Relaxed crystal structures

Sc3O4 (P-3m1), relaxed in r2SCAN:
{"group": "P-3m1", "cell": {"a": 3.442, "c": 8.679}, "sites": [["Sc", "1a", 0, 0, 0], ["Sc", "2d", "1/3", "2/3", 0.3432], ["O", "2d", "1/3", "2/3", 0.1107], ["O", "2d", "1/3", "2/3", 0.6093]]}

Sc2O3 (Fddd), no spin, relaxed in r2SCAN:
{"group": "Fddd", "origin": 2, "cell": {"a": 8.802, "b": 6.248, "c": 18.451}, "sites": [["Sc", "16g", 0.125, 0.125, 0.0385], ["Sc", "16g", 0.125, 0.125, 0.3835], ["O", "16f", 0.125, 0.3438, 0.125], ["O", "32h", 0.1085, 0.3973, 0.451]]}

Sc3O4 (C2/m), relaxed in r2SCAN:
{"group": "C2/m", "cell": {"a": 13.032, "b": 3.245, "c": 8.069, "beta": 100.14}, "sites": [["Sc", "4i", 0.1367, 0.5, 0.4831], ["Sc", "4i", 0.1912, 0.5, 0.1366], ["Sc", "4i", 0.465, 0.5, 0.1953], ["O", "4i", 0.126, 0, 0.2797], ["O", "4i", 0.3281, 0.5, 0.0338], ["O", "4i", 0.2928, 0.5, 0.3801], ["O", "4i", 0.4685, 0, 0.3442]]}

Sc3O4 (C2/c), relaxed in r2SCAN:
{"group": "C2/c", "cell": {"a": 9.259, "b": 5.356, "c": 14.148, "beta": 90.37}, "sites": [["Sc", "8f", -0.0009, 0.001, 0.3574], ["Sc", "8f", 0.1714, 0.4892, 0.6883], ["Sc", "8f", 0.3339, 0.0019, 0.0239], ["O", "8f", 0.1476, 0.8552, 0.2508], ["O", "8f", 0.1677, 0.7969, 0.5843], ["O", "8f", 0.3173, 0.3509, 0.5822], ["O", "8f", 0.0196, 0.3515, 0.5833]]}

Sc3O4 (P-3), relaxed in r2SCAN:
{"group": "P-3", "cell": {"a": 5.338, "c": 31.442}, "sites": [["Sc", "2d", "1/3", "2/3", 0.0102], ["Sc", "2c", 0, 0, 0.0651], ["Sc", "2d", "1/3", "2/3", 0.9145], ["Sc", "2d", "1/3", "2/3", 0.1404], ["Sc", "2c", 0, 0, 0.1609], ["Sc", "2d", "1/3", "2/3", 0.7844], ["Sc", "2d", "1/3", "2/3", 0.2363], ["Sc", "2c", 0, 0, 0.2911], ["Sc", "2d", "1/3", "2/3", 0.6887], ["Sc", "2d", "1/3", "2/3", 0.3685], ["Sc", "2c", 0, 0, 0.3858], ["Sc", "2d", "1/3", "2/3", 0.5629], ["Sc", "2d", "1/3", "2/3", 0.4653], ["Sc", "1b", 0, 0, 0.5], ["O", "6g", 0.3675, 0.3333, 0.0377], ["O", "6g", 0.2992, 0.0001, 0.113], ["O", "6g", 0.0343, 0.6666, 0.1883], ["O", "6g", 0.9655, 0.3321, 0.2635], ["O", "6g", 0.6985, 0.0005, 0.3392], ["O", "6g", 0.6399, 0.6831, 0.4159]]}

Sc3O4 (P321), relaxed in r2SCAN:
{"group": "P321", "cell": {"a": 5.349, "c": 34.029}, "sites": [["Sc", "2d", "1/3", "2/3", 0.0253], ["Sc", "2c", 0, 0, 0.0442], ["Sc", "2d", "1/3", "2/3", 0.9053], ["Sc", "2d", "1/3", "2/3", 0.1137], ["Sc", "2c", 0, 0, 0.1643], ["Sc", "2d", "1/3", "2/3", 0.8169], ["Sc", "2d", "1/3", "2/3", 0.2335], ["Sc", "2c", 0, 0, 0.2528], ["Sc", "2d", "1/3", "2/3", 0.6983], ["Sc", "2d", "1/3", "2/3", 0.3226], ["Sc", "2c", 0, 0, 0.3772], ["Sc", "2d", "1/3", "2/3", 0.613], ["Sc", "6g", 0.6623, -0.032, 0.4588], ["O", "3e", 0.299, 0, 0], ["O", "6g", 0.0343, 0.6666, 0.0695], ["O", "6g", 0.9658, 0.3334, 0.1389], ["O", "6g", 0.7016, 0.0006, 0.2085], ["O", "6g", 0.6308, 0.6648, 0.2776], ["O", "6g", 0.3567, 0.3256, 0.3471], ["O", "6g", 0.3291, 0.0269, 0.4211], ["O", "1b", 0, 0, 0.5]]}

Sc3O4 (P21/c), relaxed in r2SCAN:
{"group": "P2_1/a", "cell": {"a": 9.759, "b": 9.852, "c": 7.901, "beta": 107.16}, "sites": [["Sc", "2a", 0, 0, 0], ["Sc", "2c", 0.5, 0, 0], ["Sc", "4e", 0.7186, 0.7522, 0.0048], ["Sc", "4e", 0.5739, 0.2205, 0.3239], ["Sc", "4e", 0.0878, 0.7789, 0.3325], ["Sc", "4e", 0.3156, 0.4941, 0.2819], ["Sc", "4e", 0.3364, 0.0012, 0.3678], ["O", "4e", 0.185, 0.9011, 0.1713], ["O", "4e", 0.946, 0.133, 0.1758], ["O", "4e", 0.9046, 0.8607, 0.1447], ["O", "4e", 0.3966, 0.0969, 0.1689], ["O", "4e", 0.6372, 0.8728, 0.1853], ["O", "4e", 0.6585, 0.1437, 0.1215], ["O", "4e", 0.2402, 0.8825, 0.5267], ["O", "4e", 0.5037, 0.8614, 0.4749]]}

Sc8O11 (P212121), no spin, relaxed in r2SCAN:
{"group": "P2_12_12_1", "cell": {"a": 9.834, "b": 9.862, "c": 9.823}, "sites": [["Sc", "4a", 0.2466, 0.2516, 0.2471], ["Sc", "4a", 0.7502, 0.7504, 0.7517], ["Sc", "4a", 0.9657, 0.0008, 0.2491], ["Sc", "4a", 0.2522, 0.9668, 0.0005], ["Sc", "4a", -0.0004, 0.2494, 0.9625], ["Sc", "4a", 0.0309, 0.004, 0.7475], ["Sc", "4a", 0.7495, 0.0344, 0.001], ["Sc", "4a", -0.0012, 0.7507, 0.036], ["O", "4a", 0.1539, 0.3819, 0.3899], ["O", "4a", 0.3786, 0.3915, 0.153], ["O", "4a", 0.6083, 0.8448, 0.6191], ["O", "4a", 0.846, 0.6174, 0.6097], ["O", "4a", 0.619, 0.6085, 0.8512], ["O", "4a", 0.8917, 0.6559, 0.8828], ["O", "4a", 0.6519, 0.8813, 0.8913], ["O", "4a", 0.8797, 0.8907, 0.6549], ["O", "4a", 0.1055, 0.347, 0.1179], ["O", "4a", 0.3473, 0.1194, 0.114], ["O", "4a", 0.1232, 0.108, 0.344]]}

Sc3O4 (P-1), relaxed in r2SCAN:
{"group": "P-1", "cell": {"a": 6.032, "b": 7.922, "c": 8.555, "alpha": 111.75, "beta": 89.36, "gamma": 73.97}, "sites": [["Sc", "1a", 0, 0, 0], ["Sc", "1h", 0.5, 0.5, 0.5], ["Sc", "2i", 0.2074, 0.7556, 0.2305], ["Sc", "2i", 0.5488, 0.7686, 0.9285], ["Sc", "2i", 0.0742, 0.2764, 0.4492], ["Sc", "2i", 0.3148, 0.9567, 0.6683], ["Sc", "2i", 0.8299, 0.5302, 0.1621], ["O", "2i", 0.2326, 0.7291, 0.9683], ["O", "2i", 0.0342, 0.0396, 0.2578], ["O", "2i", 0.7252, 0.2724, 0.5434], ["O", "2i", 0.3045, 0.0375, 0.9316], ["O", "2i", 0.8382, 0.4745, 0.379], ["O", "2i", 0.6002, 0.7296, 0.6784], ["O", "2i", 0.1293, 0.2117, 0.6647], ["O", "2i", 0.8158, 0.5272, 0.9074]]}

Sc3O4 (C2/c), relaxed in r2SCAN:
{"group": "C2/c", "cell": {"a": 15.593, "b": 9.84, "c": 9.803, "beta": 109.41}, "sites": [["Sc", "4c", 0.25, 0.25, 0], ["Sc", "4d", 0.25, 0.25, 0.5], ["Sc", "8f", 0.7494, 0.5005, 0.2897], ["Sc", "8f", 0.9161, 0.9791, 0.5732], ["Sc", "8f", 0.9172, 0.5263, 0.0936], ["Sc", "8f", 0.8984, 0.2529, 0.8252], ["Sc", "8f", 0.9324, 0.7475, 0.842], ["O", "8f", 0.8389, 0.65, 0.9102], ["O", "8f", 0.8454, 0.8779, 0.1401], ["O", "8f", 0.8136, 0.6097, 0.1712], ["O", "8f", 0.8383, 0.849, 0.683], ["O", "8f", 0.8452, 0.6231, 0.4629], ["O", "8f", 0.8148, 0.8905, 0.3964], ["O", "4e", 0, 0.6651, 0.25], ["O", "4e", 0, 0.3841, 0.25], ["O", "8f", 0.0028, 0.1373, 0.9847]]}

Sc3O4 (Pnma), relaxed in r2SCAN:
{"group": "Pnma", "cell": {"a": 10.222, "b": 3.022, "c": 10.04}, "sites": [["Sc", "4c", 0.1405, 0.25, 0.2147], ["Sc", "4c", 0.1145, 0.25, 0.5779], ["Sc", "4c", 0.1283, 0.75, 0.9175], ["O", "4c", 0.0237, 0.25, 0.3828], ["O", "4c", 0.9729, 0.25, 0.8841], ["O", "4c", 0.2172, 0.25, 0.767], ["O", "4c", 0.2459, 0.25, 0.0292]]}

Sc3O4 (Cc), relaxed in r2SCAN:
{"group": "Cc", "cell": {"a": 15.726, "b": 9.797, "c": 9.807, "beta": 108.85}, "sites": [["Sc", "4a", 0.25, 0.2512, 0], ["Sc", "4a", 0.2455, 0.2455, 0.4999], ["Sc", "4a", 0.7505, 0.5015, 0.2891], ["Sc", "4a", 0.2473, 0.4976, 0.7073], ["Sc", "4a", 0.9155, 0.9837, 0.5752], ["Sc", "4a", 0.0827, 0.0185, 0.4287], ["Sc", "4a", 0.9173, 0.5244, 0.0904], ["Sc", "4a", 0.0813, 0.4746, 0.9054], ["Sc", "4a", 0.9004, 0.2577, 0.8249], ["Sc", "4a", 0.1001, 0.748, 0.1755], ["Sc", "4a", 0.93, 0.7537, 0.8381], ["Sc", "4a", 0.0666, 0.2498, 0.1575], ["O", "4a", 0.8388, 0.6508, 0.9081], ["O", "4a", 0.1593, 0.3507, 0.0877], ["O", "4a", 0.843, 0.8776, 0.1469], ["O", "4a", 0.1556, 0.122, 0.8627], ["O", "4a", 0.8152, 0.6059, 0.1687], ["O", "4a", 0.1839, 0.3902, 0.8273], ["O", "4a", 0.8304, 0.8466, 0.6746], ["O", "4a", 0.1669, 0.1534, 0.3133], ["O", "4a", 0.8444, 0.628, 0.4607], ["O", "4a", 0.1498, 0.3729, 0.5363], ["O", "4a", 0.1812, 0.104, 0.6019], ["O", "4a", -0.0003, 0.6625, 0.2464], ["O", "4a", -0.0022, 0.3838, 0.2482], ["O", "4a", 0.0001, 0.1378, 0.9784], ["O", "4a", 0.9952, 0.8618, 0.0208], ["O", "4a", -0.0002, 0.8967, 0.751]]}
